Relaxed structures from a DFT study of Pt on Ru's site at the antiphase boundary on (110) in RuAl (Pm-3m)

They can include metastable forms and reference structures, such as a clean host or a free molecule. Learned potentials proposed many of the starting structures, and made any amorphous part.

A guest at one site (Al66PtRu65), relaxed in r2SCAN:
132
Lattice="0 8.4377 0 -8.9495 0 0 -1.4916 0.5593 23.3739" pbc="T T T"
Ru -8.94 1.81 0.944
Ru -5.958 1.81 0.942
Ru -2.972 1.81 0.942
Al -7.45 3.921 0.944
Al -4.466 3.921 0.942
Al -1.483 3.921 0.945
Ru -8.94 6.029 0.946
Ru -5.957 6.029 0.947
Ru -2.973 6.029 0.947
Al -7.451 8.139 0.943
Al -4.466 8.139 0.942
Al -1.481 8.139 0.943
Al -4.465 1.81 3.046
Ru -5.954 3.921 3.049
Ru -2.974 3.921 3.05
Ru -5.957 8.138 3.047
Ru -2.971 8.138 3.047
Al -7.447 1.812 3.052
Al -1.482 1.811 3.053
Ru -8.939 3.921 3.051
Al -7.45 6.029 3.063
Al -4.464 6.031 3.06
Al -1.479 6.029 3.062
Ru -8.938 8.138 3.051
Ru -5.948 1.811 5.149
Ru -2.981 1.811 5.15
Ru -8.939 1.814 5.155
Al -7.444 3.919 5.161
Al -4.465 3.922 5.168
Al -1.486 3.919 5.161
Ru -8.94 6.032 5.168
Ru -5.955 6.031 5.165
Ru -2.973 6.031 5.166
Al -7.447 8.137 5.161
Al -4.465 8.133 5.156
Al -1.483 8.138 5.161
Al -7.43 1.796 7.215
Al -1.501 1.796 7.216
Al -4.466 1.8 7.253
Ru -8.941 3.91 7.28
Ru -5.962 3.901 7.291
Ru -2.97 3.901 7.291
Al -7.446 6.017 7.26
Al -4.466 6.011 7.258
Al -1.485 6.016 7.261
Ru -8.941 8.123 7.282
Ru -5.952 8.131 7.282
Ru -2.98 8.131 7.281
Al -4.463 3.937 9.318
Al -7.454 3.962 9.332
Al -1.475 3.961 9.333
Al -7.413 8.114 9.313
Al -1.514 8.114 9.312
Al -4.464 8.164 9.323
Pt -8.937 1.752 9.404
Ru -5.969 1.826 9.489
Ru -2.958 1.825 9.488
Ru -8.939 6.037 9.481
Ru -5.941 6.03 9.48
Ru -2.986 6.031 9.481
Ru -7.434 2.394 11.581
Ru -4.471 2.368 11.571
Ru -1.509 2.394 11.581
Ru -7.461 6.602 11.576
Ru -4.473 6.593 11.575
Ru -1.485 6.602 11.577
Al -8.947 4.477 11.745
Al -5.959 4.48 11.737
Al -2.984 4.479 11.738
Al -8.946 8.714 11.731
Al -5.967 8.682 11.74
Al -2.976 8.683 11.739
Al -8.946 2.394 13.8
Al -5.964 2.391 13.795
Al -2.973 2.391 13.794
Ru -7.449 4.501 13.773
Ru -4.47 4.497 13.769
Ru -1.489 4.502 13.773
Al -8.944 6.611 13.795
Al -5.962 6.613 13.793
Al -2.978 6.612 13.794
Ru -7.456 8.72 13.773
Ru -4.469 8.72 13.77
Ru -1.483 8.719 13.773
Ru -7.453 2.379 15.891
Ru -4.47 2.38 15.888
Ru -1.488 2.38 15.892
Al -8.945 4.492 15.888
Al -5.962 4.492 15.89
Al -2.979 4.492 15.889
Ru -7.454 6.598 15.889
Ru -4.471 6.598 15.886
Ru -1.488 6.598 15.889
Al -8.945 8.71 15.891
Al -5.961 8.711 15.888
Al -2.979 8.71 15.889
Al -8.945 2.381 17.994
Al -5.961 2.38 17.993
Al -2.98 2.38 17.994
Ru -7.454 4.49 18.001
Ru -4.471 4.49 18
Ru -1.489 4.49 18.001
Al -8.945 6.599 17.992
Al -5.962 6.599 17.992
Al -2.98 6.6 17.992
Ru -7.454 8.71 18.001
Ru -4.472 8.709 18
Ru -1.487 8.71 18.001
Ru -7.453 2.381 20.104
Ru -4.47 2.381 20.104
Ru -1.487 2.381 20.104
Al -8.944 4.489 20.107
Al -5.961 4.489 20.107
Al -2.978 4.489 20.107
Ru -7.453 6.6 20.104
Ru -4.471 6.6 20.104
Ru -1.487 6.599 20.103
Al -8.944 8.708 20.107
Al -5.96 8.708 20.108
Al -2.978 8.707 20.106
Al -8.943 2.375 22.21
Al -5.959 2.375 22.21
Al -2.976 2.375 22.21
Ru -7.451 4.485 22.212
Ru -4.468 4.484 22.212
Ru -1.485 4.485 22.212
Al -8.943 6.594 22.212
Al -5.959 6.594 22.213
Al -2.976 6.594 22.211
Ru -7.452 8.702 22.212
Ru -4.467 8.703 22.212
Ru -1.485 8.702 22.211

A guest at one site (Al66PtRu65), relaxed in r2SCAN:
132
Lattice="0 8.4377 0 -8.9495 0 0 -1.4916 0.5593 23.3739" pbc="T T T"
Ru -8.94 1.815 0.944
Ru -5.958 1.814 0.945
Ru -2.972 1.815 0.945
Al -7.455 3.925 0.947
Al -4.466 3.924 0.942
Al -1.477 3.925 0.948
Ru -8.94 6.032 0.946
Ru -5.958 6.032 0.947
Ru -2.972 6.031 0.947
Al -7.452 8.143 0.939
Al -4.465 8.143 0.926
Al -1.48 8.143 0.939
Ru -5.956 3.927 3.047
Ru -2.973 3.927 3.047
Ru -8.939 8.146 3.045
Ru -5.944 8.145 3.031
Ru -2.984 8.145 3.031
Al -7.452 1.818 3.061
Al -4.464 1.823 3.056
Al -1.477 1.818 3.061
Ru -8.938 3.927 3.061
Al -7.453 6.035 3.064
Al -4.465 6.031 3.059
Al -1.476 6.035 3.064
Al -7.415 8.146 5.112
Al -1.515 8.146 5.113
Ru -8.94 1.805 5.178
Ru -5.955 1.821 5.159
Ru -2.974 1.82 5.16
Al -7.452 3.928 5.164
Al -4.465 3.927 5.157
Al -1.479 3.928 5.164
Ru -5.956 6.039 5.164
Ru -2.973 6.039 5.164
Ru -8.939 6.057 5.184
Al -4.465 8.145 5.162
Al -4.466 1.799 7.254
Al -7.415 1.851 7.253
Al -1.516 1.851 7.253
Ru -8.941 3.918 7.289
Ru -5.943 3.921 7.284
Ru -2.989 3.921 7.285
Al -7.422 5.99 7.26
Al -4.466 6.039 7.258
Al -1.51 5.99 7.26
Pt -8.941 8.143 7.277
Ru -5.979 8.138 7.284
Ru -2.952 8.138 7.284
Al -7.45 3.949 9.321
Al -1.477 3.948 9.322
Al -4.464 3.953 9.328
Al -4.463 8.169 9.315
Al -7.414 8.17 9.368
Al -1.513 8.169 9.37
Ru -8.937 1.795 9.453
Ru -5.953 1.828 9.477
Ru -2.973 1.829 9.477
Ru -5.954 6.046 9.48
Ru -2.971 6.046 9.48
Ru -8.936 6.062 9.467
Ru -7.461 2.359 11.564
Ru -4.473 2.36 11.573
Ru -1.486 2.359 11.564
Ru -7.452 6.579 11.58
Ru -4.472 6.573 11.577
Ru -1.494 6.581 11.581
Al -8.948 4.464 11.727
Al -5.965 4.453 11.733
Al -2.978 4.453 11.733
Al -8.947 8.672 11.735
Al -5.957 8.676 11.744
Al -2.986 8.676 11.745
Al -8.945 2.381 13.79
Al -5.965 2.381 13.791
Al -2.975 2.381 13.791
Ru -7.454 4.49 13.767
Ru -4.469 4.486 13.768
Ru -1.485 4.489 13.768
Al -8.945 6.6 13.796
Al -5.96 6.599 13.796
Al -2.979 6.599 13.797
Ru -7.454 8.708 13.771
Ru -4.47 8.709 13.774
Ru -1.486 8.708 13.772
Ru -7.455 2.373 15.887
Ru -4.471 2.372 15.887
Ru -1.487 2.372 15.888
Al -8.945 4.484 15.886
Al -5.962 4.483 15.885
Al -2.979 4.483 15.886
Ru -7.454 6.59 15.89
Ru -4.471 6.591 15.89
Ru -1.487 6.59 15.891
Al -8.945 8.702 15.888
Al -5.964 8.703 15.888
Al -2.978 8.702 15.889
Al -8.945 2.374 17.992
Al -5.962 2.374 17.992
Al -2.98 2.374 17.991
Ru -7.454 4.484 17.999
Ru -4.472 4.484 17.999
Ru -1.488 4.484 18
Al -8.945 6.593 17.994
Al -5.963 6.593 17.994
Al -2.98 6.593 17.994
Ru -7.454 8.703 17.999
Ru -4.472 8.703 17.999
Ru -1.488 8.703 17.999
Ru -7.453 2.379 20.103
Ru -4.471 2.378 20.103
Ru -1.487 2.379 20.102
Al -8.943 4.486 20.105
Al -5.961 4.486 20.107
Al -2.979 4.486 20.105
Ru -7.453 6.597 20.105
Ru -4.471 6.597 20.104
Ru -1.487 6.596 20.104
Al -8.944 8.705 20.103
Al -5.961 8.705 20.105
Al -2.978 8.705 20.103
Al -8.943 2.376 22.211
Al -5.959 2.375 22.212
Al -2.976 2.376 22.211
Ru -7.452 4.485 22.213
Ru -4.466 4.485 22.213
Ru -1.485 4.484 22.21
Al -8.943 6.594 22.212
Al -5.959 6.594 22.213
Al -2.976 6.594 22.212
Ru -7.453 8.703 22.207
Ru -4.465 8.703 22.207
Ru -1.484 8.703 22.207

A guest at one site (Al66PtRu65), relaxed in r2SCAN:
132
Lattice="0 8.4377 0 -8.9495 0 0 -1.4916 0.5593 23.3739" pbc="T T T"
Ru -8.94 1.813 0.942
Ru -5.947 1.813 0.931
Ru -2.983 1.813 0.933
Al -7.454 3.925 0.947
Al -4.466 3.928 0.942
Al -1.477 3.925 0.947
Ru -5.958 6.032 0.941
Ru -2.972 6.032 0.942
Al -7.454 8.142 0.948
Al -4.466 8.139 0.943
Al -1.478 8.142 0.948
Ru -8.94 6.032 0.951
Al -7.421 1.816 3.02
Al -1.508 1.816 3.019
Ru -5.956 3.928 3.046
Ru -2.973 3.927 3.047
Al -4.464 6.036 3.046
Ru -5.956 8.143 3.048
Ru -2.973 8.144 3.048
Al -4.465 1.817 3.063
Ru -8.939 3.911 3.065
Al -7.453 6.036 3.059
Al -1.477 6.036 3.059
Ru -8.939 8.16 3.065
Pt -8.94 1.82 5.169
Ru -5.977 1.819 5.165
Ru -2.953 1.819 5.164
Al -4.465 3.909 5.162
Al -7.42 3.965 5.162
Al -1.511 3.966 5.162
Ru -8.94 6.038 5.166
Ru -5.934 6.038 5.161
Ru -2.995 6.038 5.162
Al -7.422 8.107 5.163
Al -1.509 8.107 5.163
Al -4.465 8.161 5.163
Al -7.416 1.81 7.3
Al -4.466 1.81 7.255
Al -1.515 1.81 7.3
Ru -8.941 3.902 7.267
Ru -5.957 3.922 7.284
Ru -2.975 3.922 7.285
Al -7.45 6.03 7.253
Al -4.466 6.029 7.268
Al -1.481 6.03 7.253
Ru -5.957 8.138 7.285
Ru -2.975 8.138 7.285
Ru -8.941 8.159 7.268
Al -7.448 3.951 9.316
Al -4.464 3.952 9.322
Al -1.479 3.951 9.317
Al -7.451 8.167 9.315
Al -4.464 8.167 9.321
Al -1.476 8.166 9.316
Ru -8.939 1.83 9.479
Ru -5.949 1.828 9.489
Ru -2.978 1.828 9.489
Ru -8.936 6.043 9.463
Ru -5.956 6.046 9.479
Ru -2.97 6.046 9.479
Ru -7.455 2.359 11.579
Ru -4.472 2.361 11.584
Ru -1.489 2.359 11.579
Ru -7.457 6.577 11.571
Ru -4.472 6.577 11.574
Ru -1.488 6.578 11.571
Al -8.947 4.455 11.727
Al -5.963 4.455 11.733
Al -2.979 4.455 11.733
Al -8.947 8.674 11.733
Al -5.964 8.672 11.733
Al -2.979 8.672 11.734
Al -8.944 2.381 13.795
Al -5.962 2.382 13.796
Al -2.977 2.381 13.796
Ru -7.454 4.49 13.767
Ru -4.469 4.49 13.77
Ru -1.485 4.49 13.769
Al -8.944 6.6 13.792
Al -5.962 6.6 13.792
Al -2.977 6.6 13.793
Ru -7.453 8.708 13.769
Ru -4.47 8.707 13.769
Ru -1.486 8.707 13.77
Ru -7.454 2.373 15.889
Ru -4.471 2.373 15.888
Ru -1.487 2.372 15.889
Al -8.944 4.484 15.886
Al -5.962 4.484 15.885
Al -2.979 4.484 15.886
Ru -7.453 6.591 15.888
Ru -4.471 6.591 15.888
Ru -1.488 6.591 15.889
Al -8.945 8.703 15.886
Al -5.962 8.703 15.886
Al -2.979 8.703 15.886
Al -8.945 2.375 17.991
Al -5.962 2.375 17.992
Al -2.979 2.375 17.99
Ru -7.454 4.485 17.999
Ru -4.472 4.485 17.999
Ru -1.488 4.485 17.999
Al -8.944 6.594 17.992
Al -5.962 6.593 17.994
Al -2.98 6.594 17.992
Ru -7.454 8.703 17.999
Ru -4.472 8.703 17.999
Ru -1.488 8.703 17.999
Ru -7.455 2.378 20.1
Ru -4.468 2.378 20.1
Ru -1.487 2.378 20.1
Al -8.944 4.487 20.105
Al -5.961 4.487 20.106
Al -2.978 4.487 20.105
Ru -7.454 6.597 20.105
Ru -4.469 6.597 20.104
Ru -1.487 6.597 20.102
Al -8.944 8.705 20.105
Al -5.961 8.705 20.106
Al -2.978 8.705 20.106
Al -8.945 2.375 22.208
Al -5.959 2.375 22.198
Al -2.975 2.375 22.208
Ru -7.452 4.485 22.212
Ru -4.466 4.486 22.212
Ru -1.484 4.485 22.209
Al -8.947 6.594 22.213
Al -5.959 6.594 22.211
Al -2.972 6.594 22.214
Ru -7.452 8.703 22.212
Ru -4.467 8.703 22.212
Ru -1.485 8.703 22.21

A guest at one site (Al66PtRu65), relaxed in r2SCAN:
132
Lattice="0 8.4377 0 -8.9495 0 0 -1.4916 0.5593 23.3739" pbc="T T T"
Pt -8.94 1.812 0.944
Ru -5.974 1.812 0.946
Ru -2.956 1.812 0.946
Al -4.466 3.907 0.944
Al -7.425 3.959 0.944
Al -1.506 3.959 0.944
Ru -8.94 6.031 0.947
Ru -5.936 6.031 0.946
Ru -2.994 6.03 0.947
Al -7.425 8.105 0.944
Al -1.507 8.104 0.944
Al -4.466 8.157 0.944
Ru -8.939 3.911 3.04
Ru -8.939 8.154 3.04
Al -7.425 1.815 3.094
Al -4.464 1.815 3.054
Al -1.505 1.815 3.094
Ru -5.956 3.924 3.053
Ru -2.973 3.925 3.054
Al -7.452 6.033 3.058
Al -4.465 6.034 3.068
Al -1.477 6.033 3.057
Ru -5.956 8.142 3.053
Ru -2.972 8.141 3.054
Ru -8.94 1.817 5.166
Ru -5.948 1.817 5.175
Ru -2.982 1.817 5.175
Al -7.453 3.925 5.162
Al -4.465 3.928 5.165
Al -1.478 3.925 5.162
Ru -8.939 6.036 5.158
Ru -5.956 6.036 5.166
Ru -2.973 6.036 5.166
Al -7.453 8.142 5.163
Al -4.465 8.14 5.165
Al -1.478 8.142 5.163
Al -7.451 1.807 7.261
Al -4.466 1.807 7.27
Al -1.481 1.807 7.26
Ru -8.941 3.919 7.283
Ru -5.958 3.919 7.282
Ru -2.974 3.919 7.282
Al -7.453 6.026 7.256
Al -4.466 6.026 7.26
Al -1.478 6.026 7.256
Ru -8.941 8.136 7.284
Ru -5.958 8.136 7.283
Ru -2.974 8.137 7.283
Al -7.447 3.952 9.319
Al -4.464 3.952 9.319
Al -1.481 3.952 9.319
Al -7.447 8.17 9.319
Al -4.464 8.17 9.319
Al -1.481 8.17 9.319
Ru -8.939 1.829 9.48
Ru -5.956 1.829 9.479
Ru -2.971 1.828 9.478
Ru -8.937 6.048 9.479
Ru -5.955 6.048 9.476
Ru -2.971 6.047 9.476
Ru -7.455 2.364 11.576
Ru -4.472 2.363 11.575
Ru -1.489 2.363 11.575
Ru -7.455 6.581 11.575
Ru -4.473 6.581 11.573
Ru -1.489 6.581 11.575
Al -8.946 4.459 11.732
Al -5.963 4.459 11.732
Al -2.98 4.459 11.731
Al -8.946 8.677 11.732
Al -5.963 8.677 11.732
Al -2.98 8.677 11.732
Al -8.944 2.383 13.791
Al -5.961 2.383 13.792
Al -2.978 2.383 13.791
Ru -7.452 4.492 13.768
Ru -4.469 4.492 13.768
Ru -1.486 4.492 13.768
Al -8.944 6.602 13.792
Al -5.96 6.602 13.793
Al -2.979 6.602 13.791
Ru -7.452 8.71 13.768
Ru -4.469 8.71 13.768
Ru -1.486 8.709 13.768
Ru -7.455 2.374 15.884
Ru -4.469 2.374 15.884
Ru -1.487 2.374 15.885
Al -8.945 4.486 15.885
Al -5.961 4.486 15.886
Al -2.979 4.486 15.885
Ru -7.455 6.593 15.889
Ru -4.47 6.593 15.888
Ru -1.488 6.593 15.886
Al -8.945 8.704 15.885
Al -5.961 8.705 15.885
Al -2.978 8.704 15.885
Al -8.946 2.375 17.988
Al -5.962 2.375 17.978
Al -2.978 2.375 17.988
Ru -7.456 4.486 17.999
Ru -4.47 4.487 17.999
Ru -1.488 4.486 17.998
Al -8.95 6.594 17.994
Al -5.962 6.594 17.991
Al -2.975 6.594 17.993
Ru -7.455 8.703 17.999
Ru -4.47 8.703 17.999
Ru -1.487 8.704 17.998
Ru -7.444 2.378 20.088
Ru -4.48 2.378 20.089
Ru -1.487 2.378 20.098
Al -8.948 4.487 20.109
Al -5.961 4.49 20.105
Al -2.974 4.487 20.109
Ru -7.454 6.597 20.099
Ru -4.47 6.597 20.099
Ru -1.488 6.597 20.108
Al -8.948 8.704 20.109
Al -5.961 8.701 20.105
Al -2.974 8.705 20.108
Al -8.916 2.375 22.173
Al -5.96 2.374 22.215
Al -3.002 2.375 22.172
Ru -7.451 4.486 22.209
Ru -4.468 4.485 22.21
Ru -1.484 4.472 22.222
Al -8.947 6.593 22.212
Al -5.959 6.593 22.202
Al -2.973 6.593 22.213
Ru -7.451 8.701 22.209
Ru -4.468 8.701 22.209
Ru -1.485 8.714 22.221

A guest at one site (Al66PtRu65), relaxed in r2SCAN:
132
Lattice="0 8.4377 0 -8.9495 0 0 -1.4916 0.5593 23.3739" pbc="T T T"
Ru -8.94 1.814 0.949
Ru -5.957 1.8 0.935
Ru -2.973 1.814 0.949
Al -7.445 3.923 0.944
Al -4.469 3.923 0.944
Ru -8.94 6.03 0.949
Ru -5.957 6.043 0.935
Ru -2.973 6.031 0.949
Al -1.482 8.142 0.941
Al -1.483 3.923 0.954
Al -7.475 8.142 0.983
Al -4.44 8.142 0.983
Ru -5.956 3.924 3.046
Al -7.443 1.816 3.055
Al -4.469 1.816 3.055
Al -1.482 1.82 3.058
Ru -8.938 3.924 3.056
Ru -2.973 3.924 3.055
Al -7.444 6.034 3.055
Al -4.469 6.034 3.055
Al -1.481 6.031 3.058
Ru -8.948 8.143 3.067
Ru -5.956 8.143 3.056
Ru -2.963 8.143 3.065
Ru -8.938 1.818 5.162
Ru -5.957 1.818 5.163
Ru -2.974 1.818 5.162
Al -7.443 3.924 5.163
Al -4.47 3.924 5.163
Al -1.482 3.924 5.166
Ru -8.939 6.035 5.162
Ru -5.956 6.035 5.163
Ru -2.974 6.035 5.162
Al -7.446 8.143 5.169
Al -4.466 8.143 5.168
Al -1.483 8.143 5.178
Al -7.449 1.808 7.258
Al -4.466 1.808 7.258
Al -1.483 1.808 7.257
Ru -8.94 3.919 7.282
Ru -5.957 3.918 7.285
Ru -2.975 3.919 7.282
Al -7.448 6.026 7.258
Al -4.466 6.026 7.258
Al -1.483 6.027 7.257
Ru -8.94 8.137 7.286
Ru -5.958 8.138 7.285
Ru -2.976 8.137 7.285
Al -7.448 3.951 9.32
Al -4.463 3.952 9.32
Al -1.481 3.951 9.318
Al -7.447 8.17 9.321
Al -4.464 8.17 9.321
Al -1.481 8.17 9.32
Ru -8.938 1.828 9.476
Ru -5.955 1.828 9.476
Ru -2.972 1.829 9.476
Ru -8.938 6.047 9.476
Ru -5.955 6.047 9.476
Ru -2.971 6.047 9.476
Ru -7.455 2.363 11.574
Ru -4.472 2.363 11.574
Ru -1.489 2.362 11.573
Ru -7.455 6.582 11.574
Ru -4.472 6.582 11.574
Ru -1.489 6.581 11.573
Al -8.947 4.458 11.73
Al -5.962 4.458 11.73
Al -2.98 4.458 11.732
Al -8.946 8.677 11.729
Al -5.963 8.677 11.729
Al -2.98 8.677 11.73
Al -8.944 2.383 13.792
Al -5.962 2.383 13.792
Al -2.977 2.383 13.792
Ru -7.453 4.491 13.765
Ru -4.47 4.491 13.768
Ru -1.486 4.491 13.768
Al -8.944 6.601 13.792
Al -5.962 6.601 13.792
Al -2.978 6.602 13.793
Ru -7.453 8.709 13.765
Ru -4.471 8.71 13.764
Ru -1.485 8.71 13.764
Ru -7.454 2.374 15.887
Ru -4.472 2.374 15.888
Ru -1.487 2.374 15.888
Al -8.94 4.485 15.887
Al -5.967 4.485 15.887
Al -2.979 4.485 15.883
Ru -7.454 6.591 15.887
Ru -4.472 6.591 15.888
Ru -1.487 6.591 15.888
Al -8.944 8.704 15.882
Al -5.964 8.704 15.881
Al -2.978 8.704 15.872
Al -8.941 2.376 17.995
Al -5.966 2.376 17.995
Al -2.979 2.379 17.992
Ru -7.454 4.485 18.003
Ru -4.472 4.485 17.994
Ru -1.488 4.485 17.994
Al -8.941 6.593 17.995
Al -5.967 6.593 17.995
Al -2.979 6.59 17.991
Ru -7.454 8.704 17.994
Ru -4.462 8.704 17.983
Ru -1.497 8.704 17.984
Ru -7.454 2.366 20.115
Ru -4.47 2.38 20.101
Ru -1.487 2.379 20.101
Al -8.941 4.486 20.106
Al -5.965 4.486 20.106
Al -2.978 4.486 20.096
Ru -7.453 6.609 20.115
Ru -4.47 6.595 20.1
Ru -1.488 6.596 20.101
Al -8.97 8.705 20.067
Al -5.936 8.705 20.067
Al -2.978 8.705 20.109
Al -8.967 2.411 22.212
Al -5.935 2.411 22.212
Al -2.976 2.36 22.212
Ru -7.451 4.484 22.212
Ru -4.448 4.484 22.212
Ru -1.504 4.484 22.212
Al -8.967 6.557 22.212
Al -5.934 6.557 22.212
Al -2.976 6.609 22.212
Pt -7.451 8.703 22.212
Ru -4.485 8.703 22.212
Ru -1.468 8.703 22.212
